Relaxed structures from a DFT study of N at the coincidence interface of Ir(111) with Ta-terminated WC-type TaN(0001)

They can include metastable forms and reference structures, such as a clean host or a free molecule. Learned potentials proposed many of the starting structures, and made any amorphous part.

A slab (Ir96N40Ta52, net moment 1 μB), relaxed in r2SCAN with the first 42 atoms held:
188
Lattice="10.8748 0 0 -5.4374 9.4178 0 0 0 34.94" pbc="T T F"
N 0.794 2.904 13.614
N 3.691 3.576 13.62
N -1.304 5.081 13.62
N 1.628 5.771 13.597
N 4.528 6.481 13.614
N -0.437 7.926 13.614
N 2.497 8.654 13.62
N 2.89 0.687 13.651
N 5.841 1.395 13.658
N 8.748 2.189 13.658
N 6.608 4.309 13.658
N -3.405 7.219 13.651
N 5.399 9.405 13.651
Ta 4.644 0.145 15.103
Ta 7.623 0.894 15.105
Ta -0.446 1.777 15.103
Ta 2.394 2.377 15.102
Ta 5.282 3.017 15.105
Ta 8.292 3.983 15.105
Ta 0.354 4.648 15.075
Ta 3.237 5.228 15.075
Ta 6.123 5.971 15.103
Ta -1.693 6.804 15.102
Ta 1.293 7.435 15.075
Ta 4.184 8.131 15.102
Ta -3.809 8.91 15.086
Ir 1.628 5.771 17.238
Ir 1.616 1.017 17.322
Ir 0.355 3.316 17.318
Ir 3.124 3.526 17.295
Ir -1.064 5.597 17.295
Ir 4.391 5.895 17.318
Ir 0.139 8.101 17.318
Ir 5.751 8.137 17.322
Ir -2.483 8.158 17.322
Ir 2.824 8.189 17.295
Ir 9.727 0.962 17.374
Ir 4.289 1.16 17.374
Ir 7.18 5.771 17.374
Ir 6.96 1.103 17.509
Ir 8.442 3.304 17.509
Ir 5.795 3.487 17.509
N 7.257 2.572 5.6
Ta 5.334 3.135 6.449
Ta 4.491 0.162 6.51
Ta 7.36 0.821 6.455
Ta -0.404 1.657 6.517
Ta 2.464 2.381 6.516
Ta 8.282 3.995 6.457
Ta 0.357 4.561 6.499
Ta 3.312 5.293 6.5
Ta 6.195 6.091 6.512
Ta -1.757 6.76 6.514
Ta 1.175 7.432 6.503
Ta 4.115 8.209 6.509
Ta -3.836 8.931 6.529
N 3.722 3.595 7.949
N 2.873 0.695 7.984
N 5.8 1.392 7.956
N 8.773 2.144 7.977
N 0.802 2.868 7.971
N 6.647 4.351 7.955
N -1.276 5.061 7.979
N 1.626 5.767 7.962
N 4.546 6.505 7.973
N -3.406 7.233 7.983
N -0.479 7.933 7.975
N 2.48 8.641 7.979
N 5.396 9.404 7.982
Ta 7.491 0.943 9.341
Ta 5.397 3.11 9.341
Ta 8.323 3.836 9.342
Ta 4.555 0.212 9.364
Ta -0.467 1.672 9.362
Ta 2.468 2.388 9.365
Ta 0.376 4.565 9.354
Ta 3.301 5.286 9.352
Ta 6.224 6.015 9.365
Ta -1.72 6.735 9.366
Ta 1.213 7.458 9.355
Ta 4.136 8.186 9.365
Ta -3.813 8.912 9.378
N 2.886 0.697 10.804
N 5.817 1.424 10.788
N 8.735 2.155 10.788
N 0.793 2.874 10.793
N 3.725 3.589 10.785
N 6.641 4.315 10.789
N -1.308 5.046 10.789
N 1.629 5.77 10.778
N 4.554 6.495 10.79
N -3.397 7.218 10.805
N -0.464 7.943 10.793
N 2.469 8.675 10.789
N 5.391 9.397 10.807
Ta 4.567 0.21 12.232
Ta 7.493 0.945 12.23
Ta -0.462 1.678 12.232
Ta 2.467 2.385 12.228
Ta 5.392 3.104 12.229
Ta 8.311 3.845 12.23
Ta 0.37 4.569 12.214
Ta 3.298 5.281 12.213
Ta 6.218 6.006 12.232
Ta -1.724 6.737 12.229
Ta 1.217 7.462 12.213
Ta 4.141 8.19 12.229
Ta -3.81 8.91 12.239
Ir 0.256 0.257 19.609
Ir 2.977 0.299 19.609
Ir 8.369 0.262 19.647
Ir 1.657 2.651 19.619
Ir 4.362 2.689 19.647
Ir -2.409 4.945 19.648
Ir 0.296 4.965 19.613
Ir 2.992 5.02 19.614
Ir -3.784 7.34 19.609
Ir -1.087 7.307 19.62
Ir 1.597 7.329 19.614
Ir 4.317 7.356 19.619
Ir 5.65 0.263 19.651
Ir -1.049 2.59 19.651
Ir 7.066 2.631 19.712
Ir 5.722 5.043 19.651
Ir 0.289 1.833 21.84
Ir 2.995 1.851 21.842
Ir -1.069 4.182 21.846
Ir 1.645 4.2 21.836
Ir 4.355 4.228 21.846
Ir -2.447 6.549 21.842
Ir 0.261 6.543 21.836
Ir 2.983 6.57 21.836
Ir 5.71 6.578 21.84
Ir -3.808 8.91 21.831
Ir -1.11 8.901 21.84
Ir 1.603 8.902 21.846
Ir 4.342 8.913 21.843
Ir 5.696 1.848 21.861
Ir 8.432 1.835 21.861
Ir 7.075 4.212 21.861
Ir 1.632 1.061 24.075
Ir 4.345 1.056 24.072
Ir 7.066 1.058 24.069
Ir 9.793 1.062 24.072
Ir 0.276 3.416 24.067
Ir 2.99 3.416 24.066
Ir 5.705 3.42 24.069
Ir 8.431 3.416 24.069
Ir -1.09 5.769 24.066
Ir 1.629 5.771 24.057
Ir 4.346 5.776 24.068
Ir 7.063 5.776 24.071
Ir -2.451 8.124 24.076
Ir 0.267 8.121 24.067
Ir 2.988 8.127 24.066
Ir 5.708 8.128 24.075
Ir 0.273 0.278 26.282
Ir 2.99 0.275 26.281
Ir 5.707 0.275 26.278
Ir 8.428 0.277 26.277
Ir -1.086 2.632 26.278
Ir 1.633 2.632 26.279
Ir 4.348 2.631 26.276
Ir 7.067 2.632 26.276
Ir -2.449 4.987 26.276
Ir 0.273 4.985 26.276
Ir 2.989 4.988 26.276
Ir 5.707 4.988 26.278
Ir -3.809 7.341 26.282
Ir -1.09 7.338 26.279
Ir 1.629 7.339 26.276
Ir 4.347 7.343 26.279
Ir 5.709 1.846 28.449
Ir 8.428 1.847 28.448
Ir -1.087 4.2 28.448
Ir 1.633 4.201 28.448
Ir 4.351 4.202 28.448
Ir 7.068 4.202 28.448
Ir 0.27 6.554 28.448
Ir 2.989 6.558 28.448
Ir 1.629 8.911 28.448
Ir 0.273 1.848 28.451
Ir 2.993 1.845 28.452
Ir -2.45 6.555 28.451
Ir 5.707 6.556 28.451
Ir -3.807 8.91 28.454
Ir -1.087 8.909 28.451
Ir 4.349 8.913 28.452

A slab (Ir96N40Ta52, net moment 3.9 μB), relaxed in r2SCAN with the first 42 atoms held:
188
Lattice="10.8748 0 0 -5.4374 9.4178 0 0 0 34.94" pbc="T T F"
N 0.794 2.904 13.614
N 3.691 3.576 13.62
N -1.304 5.081 13.62
N 1.628 5.771 13.597
N 4.528 6.481 13.614
N -0.437 7.926 13.614
N 2.497 8.654 13.62
N 2.89 0.687 13.651
N 5.841 1.395 13.658
N 8.748 2.189 13.658
N 6.608 4.309 13.658
N -3.405 7.219 13.651
N 5.399 9.405 13.651
Ta 4.644 0.145 15.103
Ta 7.623 0.894 15.105
Ta -0.446 1.777 15.103
Ta 2.394 2.377 15.102
Ta 5.282 3.017 15.105
Ta 8.292 3.983 15.105
Ta 0.354 4.648 15.075
Ta 3.237 5.228 15.075
Ta 6.123 5.971 15.103
Ta -1.693 6.804 15.102
Ta 1.293 7.435 15.075
Ta 4.184 8.131 15.102
Ta -3.809 8.91 15.086
Ir 1.628 5.771 17.238
Ir 1.616 1.017 17.322
Ir 0.355 3.316 17.318
Ir 3.124 3.526 17.295
Ir -1.064 5.597 17.295
Ir 4.391 5.895 17.318
Ir 0.139 8.101 17.318
Ir 5.751 8.137 17.322
Ir -2.483 8.158 17.322
Ir 2.824 8.189 17.295
Ir 9.727 0.962 17.374
Ir 4.289 1.16 17.374
Ir 7.18 5.771 17.374
Ir 6.96 1.103 17.509
Ir 8.442 3.304 17.509
Ir 5.795 3.487 17.509
Ta 4.556 0.216 6.505
Ta 7.484 0.942 6.506
Ta -0.464 1.665 6.505
Ta 2.465 2.388 6.503
Ta 5.393 3.113 6.506
Ta 8.319 3.838 6.506
Ta 0.372 4.562 6.5
Ta 3.302 5.287 6.5
Ta 6.229 6.012 6.505
Ta -1.72 6.736 6.503
Ta 1.209 7.462 6.5
Ta 4.138 8.186 6.503
Ta -3.809 8.91 6.507
N 2.883 0.697 7.97
N 5.812 1.423 7.97
N 8.739 2.149 7.97
N 0.792 2.872 7.966
N 3.72 3.595 7.966
N 6.646 4.321 7.97
N -1.302 5.046 7.966
N 1.628 5.77 7.961
N 4.557 6.495 7.966
N -3.393 7.22 7.969
N -0.464 7.944 7.966
N 2.466 8.67 7.966
N 5.394 9.394 7.969
Ta 4.557 0.215 9.36
Ta 7.486 0.942 9.361
Ta -0.463 1.667 9.36
Ta 2.465 2.388 9.357
Ta 5.393 3.112 9.361
Ta 8.318 3.84 9.361
Ta 0.372 4.564 9.35
Ta 3.301 5.286 9.35
Ta 6.227 6.012 9.36
Ta -1.72 6.737 9.357
Ta 1.211 7.462 9.35
Ta 4.139 8.187 9.357
Ta -3.809 8.91 9.361
N 2.886 0.696 10.799
N 5.815 1.421 10.799
N 8.738 2.153 10.799
N 0.792 2.873 10.789
N 3.721 3.59 10.789
N 6.643 4.319 10.799
N -1.307 5.048 10.789
N 1.628 5.771 10.778
N 4.556 6.495 10.789
N -3.395 7.218 10.799
N -0.463 7.943 10.789
N 2.47 8.673 10.789
N 5.394 9.397 10.798
Ta 4.565 0.209 12.232
Ta 7.494 0.944 12.236
Ta -0.461 1.677 12.231
Ta 2.466 2.384 12.226
Ta 5.391 3.104 12.236
Ta 8.312 3.846 12.236
Ta 0.37 4.569 12.212
Ta 3.297 5.282 12.212
Ta 6.218 6.008 12.231
Ta -1.724 6.738 12.226
Ta 1.217 7.461 12.212
Ta 4.142 8.189 12.226
Ta -3.809 8.91 12.234
Ir 0.257 0.258 19.61
Ir 2.977 0.299 19.609
Ir 8.368 0.264 19.649
Ir 1.657 2.652 19.617
Ir 4.362 2.69 19.647
Ir -2.409 4.946 19.647
Ir 0.296 4.965 19.612
Ir 2.992 5.021 19.612
Ir -3.784 7.341 19.606
Ir -1.087 7.307 19.619
Ir 1.596 7.33 19.614
Ir 4.317 7.357 19.619
Ir 5.652 0.266 19.653
Ir -1.048 2.592 19.651
Ir 7.066 2.63 19.714
Ir 5.722 5.043 19.651
Ir 0.29 1.835 21.838
Ir 2.994 1.853 21.841
Ir -1.068 4.184 21.844
Ir 1.645 4.201 21.835
Ir 4.354 4.231 21.845
Ir 0.262 6.544 21.835
Ir -2.447 6.551 21.84
Ir 2.983 6.57 21.835
Ir 5.711 6.58 21.837
Ir -3.807 8.911 21.829
Ir -1.112 8.9 21.839
Ir 1.604 8.902 21.848
Ir 4.346 8.913 21.842
Ir 8.433 1.838 21.863
Ir 5.694 1.851 21.863
Ir 7.074 4.216 21.86
Ir 1.632 1.063 24.073
Ir 4.345 1.061 24.072
Ir 7.066 1.061 24.079
Ir 9.793 1.066 24.072
Ir 0.275 3.418 24.067
Ir 2.991 3.418 24.066
Ir 5.703 3.421 24.068
Ir 8.433 3.417 24.069
Ir -1.089 5.771 24.064
Ir 1.629 5.774 24.057
Ir 4.345 5.778 24.067
Ir 7.064 5.771 24.067
Ir -2.445 8.13 24.07
Ir 0.27 8.121 24.068
Ir 2.985 8.128 24.066
Ir 5.702 8.133 24.071
Ir -3.808 7.344 26.233
Ir 0.28 0.267 26.291
Ir 2.984 0.264 26.291
Ir 5.706 0.277 26.266
Ir 8.429 0.278 26.264
Ir -1.083 2.636 26.277
Ir 1.633 2.631 26.271
Ir 4.345 2.635 26.277
Ir 7.066 2.637 26.263
Ir -2.457 5.001 26.285
Ir 0.271 4.989 26.269
Ir 2.991 4.991 26.269
Ir 5.716 5.003 26.287
Ir -1.104 7.341 26.288
Ir 1.629 7.338 26.276
Ir 4.361 7.346 26.288
Ir 5.707 1.848 28.443
Ir 8.428 1.852 28.442
Ir 7.068 4.145 28.44
Ir -1.081 4.201 28.448
Ir 1.635 4.203 28.445
Ir 4.347 4.204 28.449
Ir 0.275 6.55 28.448
Ir 2.987 6.558 28.449
Ir -1.036 8.939 28.443
Ir 1.63 8.913 28.442
Ir 4.297 8.948 28.444
Ir 0.273 1.857 28.452
Ir 2.99 1.853 28.453
Ir -2.392 6.523 28.529
Ir 5.651 6.527 28.526
Ir -3.806 8.979 28.529
N -3.81 7.343 29.573
